Relaxed structures from a DFT study of the Al-terminated θ-CuAl2(110) / 7 atomic planes of Ti-terminated rock-salt TiN(111) / Al-terminated θ-CuAl2(110) junction

They can include metastable forms and reference structures, such as a clean host or a free molecule. Learned potentials proposed many of the starting structures, and made any amorphous part.

The stack (Al140Cu84N57Ti76), relaxed in r2SCAN under constraints:
357
Lattice="12.8327 0 0 -6.3203 11.2337 0 0 0 44" pbc="T T F"
Al 7.814 0.327 6.5
Al 3.245 1.932 6.5
Al -1.324 3.537 6.5
Al 6.939 5.142 6.5
Al 2.37 6.746 6.5
Al -2.2 8.351 6.5
Al 6.064 9.956 6.5
Cu 1.398 0.327 7.26
Cu 11.946 1.13 7.26
Cu 9.661 1.932 7.26
Cu 7.377 2.734 7.26
Cu 5.092 3.537 7.26
Cu 2.807 4.339 7.26
Cu 0.523 5.142 7.26
Cu -1.762 5.944 7.26
Cu 8.786 6.746 7.26
Cu 6.501 7.549 7.26
Cu 4.217 8.351 7.26
Cu 1.932 9.154 7.26
Cu -0.353 9.956 7.26
Cu -2.637 10.758 7.26
Al 5.53 1.13 8.019
Al 0.96 2.734 8.019
Al 9.224 4.339 8.019
Al 4.654 5.944 8.019
Al 0.085 7.549 8.019
Al -4.484 9.154 8.019
Al 3.779 10.758 8.019
Al 0 0.001 9.372
Al 2.796 0.653 9.372
Al 8.264 1.606 9.372
Al 11.059 2.258 9.372
Al 3.694 3.21 9.372
Al 6.49 3.863 9.372
Al -0.875 4.815 9.372
Al 1.921 5.468 9.372
Al 7.388 6.42 9.372
Al -2.649 7.073 9.372
Al 2.819 8.025 9.372
Al 5.614 8.678 9.372
Al -1.751 9.63 9.372
Al 1.045 10.282 9.372
Al 5.53 1.13 10.725
Al 0.96 2.734 10.725
Al 9.224 4.339 10.725
Al 4.654 5.944 10.725
Al 0.085 7.549 10.725
Al -4.484 9.154 10.725
Al 3.779 10.758 10.725
Cu -2.641 10.758 11.437
Cu 1.405 0.31 11.479
Cu 11.952 1.126 11.494
Cu 9.666 1.925 11.515
Cu 7.397 2.753 11.504
Cu 5.111 3.523 11.497
Cu 2.821 4.308 11.517
Cu 0.526 5.14 11.468
Cu -1.771 5.977 11.522
Cu 8.772 6.762 11.496
Cu 6.483 7.53 11.503
Cu 4.21 8.355 11.511
Cu 1.924 9.156 11.486
Cu -0.363 9.978 11.475
Al -1.314 3.517 12.016
Al 2.359 6.764 12.036
Al 7.802 0.319 12.109
Al 6.074 9.962 12.101
Al 3.247 1.901 12.208
Al 6.94 5.144 12.229
Al -2.201 8.387 12.219
Al 10.784 0.797 13.638
Al 0.587 1.317 13.601
Al 8.943 3.294 13.607
Al 1.297 3.864 13.57
Al -0.229 6.42 13.556
Al 4.934 7.009 13.607
Al 0.455 8.967 13.578
Al 3.101 9.486 13.618
Al -3.981 10.543 13.578
Al -1.294 10.99 13.571
Al 6.232 2.374 13.679
Al 4.236 4.235 13.707
Al -3.186 6.066 13.711
Al 7.637 7.915 13.685
Al -1.43 4.211 14.529
Al 2.491 6.075 14.565
Al 8.338 0.845 14.664
Al 5.556 9.477 14.652
Al 3.708 1.806 14.856
Al 6.955 5.147 14.874
Al -2.694 8.492 14.871
Cu 0.515 5.154 15.766
Cu 3.626 8.079 15.829
Cu 1.494 10.002 15.805
Cu -2.626 10.772 15.825
Cu 12.339 0.295 15.857
Cu 10.235 2.182 15.857
Al 0.051 2.705 15.94
Cu 7.754 2.862 15.927
Cu 5.354 3.27 15.93
Cu 2.683 3.857 15.901
Cu -1.637 6.468 15.884
Cu 8.498 6.997 15.942
Cu 6.113 7.47 15.911
Al 0.96 7.597 15.911
Cu -0.757 9.285 15.945
Al 6.008 0.744 15.974
Cu 1.79 1.01 15.963
Al -4.94 9.56 15.99
Al 3.753 10.718 15.988
Al 9.37 4.71 16.055
Al 4.574 5.575 16.059
Ti 6.933 5.159 17.89
Ti 3.88 1.064 18.029
Ti -0.888 4.537 18.022
Ti 1.921 5.789 18.029
Ti -2.838 9.252 18.026
Ti 8.858 0.459 18.083
Ti 11.612 1.574 18.142
Ti 1.511 2.818 18.148
Ti 2.249 8.724 18.135
Ti 5.01 9.858 18.094
Ti 6.525 2.215 18.203
Ti 9.257 3.328 18.224
Ti 4.211 4.007 18.206
Ti -3.18 6.298 18.206
Ti 4.604 6.982 18.22
Ti -0.48 7.502 18.155
Ti 7.327 8.088 18.195
Ti -0.127 10.477 18.186
Ti -5.163 11.068 18.185
N 0.844 4.394 19.225
N -3.461 10.866 19.24
N 10.591 0.213 19.274
N 5.52 0.821 19.312
N 0.485 1.423 19.274
N 8.223 1.992 19.312
N 3.196 2.594 19.261
N 10.977 3.17 19.268
N 5.906 3.8 19.285
N 8.605 4.941 19.291
N 3.563 5.582 19.304
N -1.481 6.112 19.281
N 6.288 6.72 19.286
N 1.216 7.328 19.284
N -3.831 7.902 19.291
N 3.923 8.541 19.295
N -1.148 9.088 19.267
N 6.658 9.685 19.296
N 1.571 10.284 19.281
Ti 12.307 0.033 20.491
Ti 7.235 0.62 20.503
Ti 2.187 1.23 20.48
Ti 9.935 1.8 20.508
Ti 4.857 2.386 20.518
Ti -0.177 2.984 20.481
Ti 7.579 3.592 20.493
Ti 2.541 4.185 20.485
Ti -2.492 4.747 20.501
Ti 5.27 5.363 20.49
Ti 0.202 5.935 20.461
Ti 7.959 6.514 20.492
Ti 2.891 7.134 20.5
Ti -2.153 7.721 20.49
Ti 5.617 8.338 20.516
Ti 0.553 8.901 20.511
Ti -4.49 9.48 20.499
Ti 3.263 10.096 20.478
Ti -1.803 10.665 20.467
N 11.645 1.612 21.746
N 1.525 2.798 21.743
N -0.824 4.562 21.745
N -2.808 9.288 21.749
N -5.159 11.069 21.742
N 8.916 0.425 21.763
N 3.864 1.019 21.754
N 6.567 2.202 21.767
N 9.287 3.373 21.757
N 4.216 3.983 21.76
N 6.931 5.16 21.753
N 1.875 5.759 21.751
N -3.179 6.327 21.751
N 4.587 6.944 21.758
N -0.467 7.512 21.758
N 7.31 8.111 21.755
N 2.232 8.709 21.764
N 4.954 9.898 21.752
N -0.117 10.473 21.765
Ti 10.626 0.237 23.001
Ti 5.542 0.807 23.028
Ti 0.494 1.417 23.005
Ti 8.254 2.004 23.018
Ti 3.211 2.606 23.042
Ti 10.978 3.175 23.031
Ti 5.898 3.791 23.01
Ti 0.855 4.37 22.998
Ti 8.624 4.933 22.993
Ti 3.561 5.551 23.019
Ti -1.483 6.137 23.009
Ti 6.282 6.757 23.017
Ti 1.206 7.336 23.047
Ti -3.862 7.908 23.019
Ti 3.9 8.524 23.007
Ti -1.133 9.087 23.024
Ti 6.661 9.679 23.015
Ti 1.585 10.287 23.028
Ti -3.448 10.886 22.991
N 12.338 0.046 24.197
N 7.243 0.614 24.235
N 2.208 1.217 24.196
N 9.971 1.824 24.235
N -0.163 2.987 24.227
N 7.583 3.586 24.212
N 2.556 4.184 24.242
N -2.515 4.73 24.214
N 5.239 5.369 24.218
N 0.193 5.943 24.225
N 7.953 6.551 24.223
N 2.889 7.16 24.228
N -2.155 7.689 24.205
N 5.636 8.33 24.218
N -4.498 9.471 24.224
N 3.263 10.101 24.241
N -1.788 10.677 24.248
N 4.869 2.405 24.268
N 0.564 8.878 24.283
Ti 6.572 2.203 25.324
Ti 1.535 2.794 25.322
Ti 6.913 5.183 25.314
Ti -3.196 6.289 25.288
Ti 4.588 6.973 25.303
Ti -2.803 9.264 25.303
Ti 4.984 9.943 25.285
Ti -5.117 11.056 25.306
Ti 8.949 0.463 25.366
Ti 11.703 1.578 25.425
Ti 9.23 3.413 25.415
Ti -0.84 4.547 25.374
Ti 1.888 5.769 25.354
Ti -0.103 10.453 25.361
Ti 3.849 0.974 25.48
Ti 4.246 4.02 25.483
Ti -0.513 7.482 25.48
Ti 2.296 8.734 25.486
Ti 7.308 8.112 25.619
Al -3.166 7.696 27.449
Cu 5.939 1.028 27.547
Al 1.721 1.293 27.535
Al 10.488 2.554 27.52
Al 6.349 3.711 27.519
Al 4.871 8.561 27.453
Cu 2.166 3.987 27.564
Al 0.448 5.673 27.597
Cu 8.128 5.801 27.598
Cu 5.743 6.273 27.567
Cu 3.046 6.802 27.624
Cu -1.274 9.414 27.608
Cu -3.945 10.001 27.579
Cu 6.486 10.409 27.582
Al 1.358 10.566 27.569
Cu 8.223 1.741 27.652
Cu 4.035 2.498 27.684
Cu -0.085 3.269 27.703
Cu -2.217 5.192 27.68
Cu 0.894 8.116 27.742
Cu 4.006 11.089 27.652
Al 4.103 4.778 28.639
Al 7.286 8.124 28.635
Al 4.021 0.231 28.653
Al -0.61 1.192 28.845
Al 8.685 3.794 28.857
Al -1.083 7.195 28.944
Al 2.839 9.059 28.98
Al 6.604 5.356 29.825
Al 4.595 7.203 29.798
Al -2.828 9.035 29.803
Al -4.823 10.897 29.83
Al 7.143 0.72 29.909
Al 9.778 1.24 29.872
Al 2.703 2.28 29.939
Al 5.39 2.727 29.931
Al -1.692 3.786 29.891
Al 0.954 4.303 29.931
Al 9.307 6.262 29.902
Al 0.111 9.407 29.939
Al 5.297 9.977 29.902
Al 1.636 6.851 29.953
Al 4.483 0.137 31.3
Al 3.61 4.885 31.291
Al 7.302 8.128 31.28
Al -0.073 1.719 31.4
Al 8.168 3.31 31.409
Al -0.95 6.508 31.474
Al 2.723 9.756 31.493
Cu 10.896 0.113 31.994
Cu 8.61 0.912 32.015
Cu 6.325 1.728 32.03
Cu 1.773 3.294 32.035
Cu -0.515 4.116 32.023
Cu 10.031 4.917 31.998
Cu 7.759 5.743 32.006
Cu 5.47 6.51 32.013
Cu 3.18 7.295 31.987
Cu 0.883 8.133 32.041
Cu -1.412 8.964 31.993
Cu -3.702 9.749 32.013
Cu 6.844 10.519 32.005
Cu 4.051 2.514 32.073
Al 2.199 0.909 32.785
Al 10.463 2.514 32.785
Al 5.893 4.118 32.785
Al 1.324 5.723 32.785
Al -3.245 7.328 32.785
Al 5.018 8.933 32.785
Al 0.448 10.538 32.785
Al 12.298 0.433 34.138
Al 4.933 1.385 34.138
Al 7.729 2.038 34.138
Al 0.364 2.99 34.138
Al 3.16 3.642 34.138
Al 8.627 4.594 34.138
Al -1.41 5.247 34.138
Al 4.058 6.199 34.138
Al 6.854 6.852 34.138
Al -0.512 7.804 34.138
Al 2.284 8.457 34.138
Al -5.081 9.409 34.138
Al -2.285 10.062 34.138
Al 3.182 11.014 34.138
Al 2.199 0.909 35.491
Al 10.463 2.514 35.491
Al 5.893 4.118 35.491
Al 1.324 5.723 35.491
Al -3.245 7.328 35.491
Al 5.018 8.933 35.491
Al 0.448 10.538 35.491
Cu 10.9 0.106 36.25
Cu 8.616 0.909 36.25
Cu 6.331 1.711 36.25
Cu 4.046 2.514 36.25
Cu 1.762 3.316 36.25
Cu -0.523 4.118 36.25
Cu 10.025 4.921 36.25
Cu 7.74 5.723 36.25
Cu 5.456 6.526 36.25
Cu 3.171 7.328 36.25
Cu 0.886 8.13 36.25
Cu -1.398 8.933 36.25
Cu -3.683 9.735 36.25
Cu 6.865 10.538 36.25
Al 4.484 0.106 37.01
Al -0.085 1.711 37.01
Al 8.178 3.316 37.01
Al 3.609 4.921 37.01
Al -0.961 6.526 37.01
Al 7.303 8.13 37.01
Al 2.733 9.735 37.01

The stack (Al138Cu83N57Ti76), relaxed in r2SCAN under constraints:
354
Lattice="12.8327 0 0 -6.3203 11.2337 0 0 0 44" pbc="T T F"
Al 7.814 0.327 6.5
Al 3.245 1.932 6.5
Al -1.324 3.537 6.5
Al 6.939 5.142 6.5
Al 2.37 6.746 6.5
Al -2.2 8.351 6.5
Al 6.064 9.956 6.5
Cu 1.398 0.327 7.26
Cu 11.946 1.13 7.26
Cu 9.661 1.932 7.26
Cu 7.377 2.734 7.26
Cu 5.092 3.537 7.26
Cu 2.807 4.339 7.26
Cu 0.523 5.142 7.26
Cu -1.762 5.944 7.26
Cu 8.786 6.746 7.26
Cu 6.501 7.549 7.26
Cu 4.217 8.351 7.26
Cu 1.932 9.154 7.26
Cu -0.353 9.956 7.26
Cu -2.637 10.758 7.26
Al 5.53 1.13 8.019
Al 0.96 2.734 8.019
Al 9.224 4.339 8.019
Al 4.654 5.944 8.019
Al 0.085 7.549 8.019
Al -4.484 9.154 8.019
Al 3.779 10.758 8.019
Al 0 0.001 9.372
Al 2.796 0.653 9.372
Al 8.264 1.606 9.372
Al 11.059 2.258 9.372
Al 3.694 3.21 9.372
Al 6.49 3.863 9.372
Al -0.875 4.815 9.372
Al 1.921 5.468 9.372
Al 7.388 6.42 9.372
Al -2.649 7.073 9.372
Al 2.819 8.025 9.372
Al 5.614 8.678 9.372
Al -1.751 9.63 9.372
Al 1.045 10.282 9.372
Al 5.53 1.13 10.725
Al 0.96 2.734 10.725
Al 9.224 4.339 10.725
Al 4.654 5.944 10.725
Al 0.085 7.549 10.725
Al -4.484 9.154 10.725
Al 3.779 10.758 10.725
Cu -2.642 10.759 11.437
Cu 1.404 0.311 11.479
Cu 11.952 1.126 11.492
Cu 9.666 1.924 11.519
Cu 7.398 2.753 11.504
Cu 5.112 3.524 11.496
Cu 2.821 4.308 11.513
Cu 0.525 5.14 11.468
Cu -1.771 5.976 11.525
Cu 8.773 6.763 11.497
Cu 6.483 7.53 11.504
Cu 4.21 8.354 11.509
Cu 1.924 9.156 11.487
Cu -0.364 9.979 11.474
Al -1.314 3.514 12.015
Al 2.36 6.762 12.036
Al 7.801 0.318 12.108
Al 6.073 9.962 12.102
Al 3.247 1.902 12.209
Al 6.94 5.143 12.228
Al -2.201 8.388 12.217
Al 10.787 0.792 13.636
Al 0.586 1.328 13.596
Al 8.948 3.305 13.607
Al 1.307 3.873 13.572
Al -0.218 6.43 13.553
Al 4.94 7.019 13.608
Al 0.454 8.979 13.58
Al 3.104 9.481 13.62
Al -3.982 10.552 13.579
Al -1.295 11 13.569
Al 6.235 2.383 13.678
Al 4.241 4.248 13.704
Al -3.182 6.079 13.714
Al 7.64 7.925 13.684
Al -1.423 4.225 14.522
Al 2.5 6.088 14.57
Al 8.342 0.856 14.659
Al 5.56 9.487 14.657
Al 3.713 1.817 14.856
Al 6.966 5.154 14.874
Al -2.688 8.502 14.87
Cu 0.522 5.164 15.764
Cu 3.633 8.086 15.831
Cu 1.491 10.018 15.808
Cu -2.625 10.783 15.822
Cu 12.335 0.31 15.853
Cu 10.24 2.189 15.856
Al 0.053 2.717 15.937
Cu 7.763 2.871 15.929
Cu 5.361 3.278 15.93
Cu 2.693 3.87 15.897
Cu -1.63 6.478 15.885
Cu 8.506 7.004 15.941
Cu 6.124 7.479 15.91
Al 0.964 7.611 15.908
Cu -0.756 9.298 15.946
Al 6.011 0.755 15.973
Cu 1.79 1.018 15.953
Al -4.936 9.567 15.989
Al 3.751 10.723 15.989
Al 9.38 4.718 16.057
Al 4.586 5.584 16.058
Ti 6.941 5.171 17.895
Ti 3.887 1.076 18.024
Ti -0.879 4.551 18.022
Ti 1.933 5.805 18.019
Ti -2.83 9.265 18.025
Ti 8.865 0.472 18.09
Ti 11.616 1.588 18.138
Ti 1.519 2.833 18.139
Ti 2.259 8.737 18.134
Ti 5.016 9.87 18.092
Ti 6.536 2.226 18.205
Ti 9.264 3.342 18.23
Ti 4.223 4.019 18.204
Ti -3.172 6.31 18.206
Ti 4.614 6.994 18.218
Ti -0.472 7.515 18.154
Ti 7.336 8.097 18.196
Ti -0.118 10.492 18.187
Ti -5.159 11.081 18.178
N 0.853 4.408 19.219
N -3.453 10.877 19.233
N 10.596 0.227 19.274
N 5.53 0.831 19.313
N 0.489 1.437 19.266
N 8.23 2.006 19.317
N 3.207 2.606 19.254
N 10.983 3.186 19.269
N 5.92 3.813 19.285
N 8.613 4.954 19.296
N 3.577 5.596 19.301
N -1.473 6.124 19.28
N 6.299 6.731 19.289
N 1.227 7.343 19.279
N -3.824 7.912 19.292
N 3.932 8.554 19.294
N -1.142 9.102 19.264
N 6.663 9.696 19.291
N 1.578 10.299 19.283
Ti 12.308 0.044 20.486
Ti 7.245 0.636 20.519
Ti 2.193 1.242 20.464
Ti 9.943 1.816 20.509
Ti 4.872 2.398 20.507
Ti -0.174 2.998 20.472
Ti 7.593 3.603 20.506
Ti 2.551 4.2 20.469
Ti -2.487 4.763 20.511
Ti 5.284 5.373 20.496
Ti 0.212 5.951 20.452
Ti 7.968 6.524 20.502
Ti 2.902 7.149 20.499
Ti -2.143 7.735 20.487
Ti 5.624 8.344 20.513
Ti 0.558 8.917 20.503
Ti -4.485 9.493 20.488
Ti 3.27 10.107 20.479
Ti -1.796 10.678 20.471
N 3.876 1.021 21.743
N 11.64 1.631 21.744
N 1.531 2.81 21.721
N -0.821 4.578 21.741
N 1.897 5.778 21.74
N -2.803 9.3 21.745
N 4.95 9.906 21.746
N -5.16 11.081 21.726
N 8.918 0.442 21.768
N 6.58 2.212 21.776
N 9.296 3.39 21.776
N 4.24 3.996 21.752
N 6.951 5.173 21.773
N -3.169 6.339 21.759
N 4.605 6.95 21.765
N -0.455 7.537 21.754
N 7.31 8.117 21.758
N 2.244 8.728 21.762
N -0.112 10.487 21.771
Ti 10.617 0.264 23.001
Ti 0.484 1.43 22.978
Ti 8.269 2.032 23.048
Ti 3.227 2.602 22.985
Ti 10.983 3.191 23.048
Ti 5.941 3.795 23.011
Ti 0.877 4.395 22.96
Ti 8.641 4.951 23.041
Ti 3.581 5.575 23.019
Ti -1.478 6.165 22.995
Ti 6.277 6.746 23.047
Ti 1.229 7.345 23.025
Ti -3.842 7.921 23
Ti 3.93 8.517 23.027
Ti -1.127 9.12 23.04
Ti 6.646 9.695 22.985
Ti 1.572 10.288 23.035
Ti -3.466 10.895 22.981
Ti 5.549 0.821 23.053
N 12.298 0.082 24.176
N 2.199 1.218 24.16
N 4.902 2.385 24.232
N -0.149 3.003 24.211
N 2.559 4.194 24.186
N -2.493 4.76 24.247
N 5.271 5.374 24.237
N 0.235 5.973 24.173
N -2.153 7.738 24.221
N 5.602 8.312 24.248
N -4.514 9.491 24.176
N 3.268 10.1 24.21
N 7.227 0.63 24.251
N 9.979 1.823 24.287
N 7.646 3.597 24.267
N 7.976 6.555 24.256
N 2.924 7.157 24.257
N 0.55 8.927 24.27
N -1.785 10.689 24.278
Ti -5.177 11.08 25.242
Ti 8.923 0.425 25.339
Ti 1.565 2.796 25.251
Ti 4.234 3.95 25.294
Ti -0.757 4.605 25.311
Ti -2.866 9.301 25.32
Ti 4.969 9.949 25.274
Ti 6.615 2.236 25.359
Ti 6.966 5.157 25.412
Ti 1.915 5.747 25.371
Ti -3.141 6.345 25.353
Ti -0.47 7.529 25.359
Ti 7.27 8.156 25.416
Ti 2.263 8.737 25.422
Ti 3.82 1.019 25.471
Ti 11.717 1.621 25.497
Ti 9.323 3.391 25.497
Ti 4.599 6.929 25.489
Ti -0.093 10.499 25.521
Al 1.339 1.299 27.433
Al -3.973 7.788 27.445
Cu 7.807 1.237 27.48
Cu 3.205 2.859 27.538
Cu 0.737 3.665 27.547
Al 0.376 6.021 27.47
Al 4.211 8.983 27.524
Cu -4.308 10.167 27.542
Cu 6.103 10.844 27.545
Cu 10.154 0.344 27.553
Cu 5.475 2.07 27.597
Cu -1.671 4.394 27.618
Al 5.25 4.606 27.552
Cu 8.996 5.351 27.618
Cu 6.737 6.478 27.64
Cu -1.951 9.309 27.64
Cu 2.417 7.424 27.659
Cu 0.201 8.456 27.655
Al 1.79 10.161 28.002
Al 7.606 3.51 28.06
Al 2.757 5.137 28.283
Al 3.915 0.39 28.369
Al 11.642 2.108 28.388
Al -1.826 6.849 28.416
Al 6.655 8.687 28.562
Al 9.156 1.463 29.634
Al 6.427 1.006 29.665
Al 1.801 2.67 29.713
Al 4.589 3.168 29.74
Al 9.908 4.139 29.734
Al -0.141 4.695 29.744
Al 4.672 10.552 29.734
Al 5.531 5.875 29.817
Al 8.259 6.475 29.788
Al 0.937 7.304 29.806
Al 3.66 7.906 29.832
Al -3.469 9.091 29.752
Al -0.696 9.627 29.751
Al -5.366 11.198 29.751
Al 7.337 3.673 30.948
Al 1.888 10.086 30.92
Al 2.773 5.287 31.036
Al 3.677 0.46 31.104
Al -0.962 2.076 31.114
Al -1.807 6.884 31.099
Al 6.451 8.477 31.189
Cu 10.033 0.44 31.82
Cu 7.78 1.262 31.802
Cu 5.516 2.084 31.826
Cu 3.204 2.871 31.814
Cu 0.909 3.673 31.831
Cu 9.176 5.28 31.839
Cu 0.045 8.488 31.846
Cu -4.51 10.108 31.845
Cu 6.023 10.911 31.826
Cu -1.389 4.471 31.859
Cu 6.905 6.051 31.869
Cu 4.603 6.875 31.873
Cu 2.311 7.697 31.875
Cu -2.225 9.295 31.865
Al 1.355 1.266 32.586
Al 9.618 2.871 32.586
Al 5.049 4.476 32.586
Al 0.479 6.081 32.586
Al -4.09 7.685 32.586
Al 4.173 9.29 32.586
Al -0.396 10.895 32.586
Al 8.658 0.137 33.939
Al 11.454 0.79 33.939
Al 4.089 1.742 33.939
Al 6.884 2.395 33.939
Al -0.481 3.347 33.939
Al 2.315 4 33.939
Al 7.783 4.952 33.939
Al -2.254 5.605 33.939
Al 3.213 6.557 33.939
Al 6.009 7.209 33.939
Al -1.356 8.162 33.939
Al 1.44 8.814 33.939
Al 6.907 9.766 33.939
Al -3.13 10.419 33.939
Al 1.355 1.266 35.292
Al 9.618 2.871 35.292
Al 5.049 4.476 35.292
Al 0.479 6.081 35.292
Al -4.09 7.685 35.292
Al 4.173 9.29 35.292
Al -0.396 10.895 35.292
Cu 10.056 0.464 36.052
Cu 7.771 1.266 36.052
Cu 5.487 2.069 36.052
Cu 3.202 2.871 36.052
Cu 0.917 3.673 36.052
Cu -1.368 4.476 36.052
Cu 9.18 5.278 36.052
Cu 6.896 6.081 36.052
Cu 4.611 6.883 36.052
Cu 2.326 7.685 36.052
Cu 0.042 8.488 36.052
Cu -2.243 9.29 36.052
Cu -4.528 10.093 36.052
Cu 6.02 10.895 36.052
Al 3.64 0.464 36.811
Al -0.93 2.069 36.811
Al 7.334 3.673 36.811
Al 2.764 5.278 36.811
Al -1.805 6.883 36.811
Al 6.458 8.488 36.811
Al 1.889 10.093 36.811
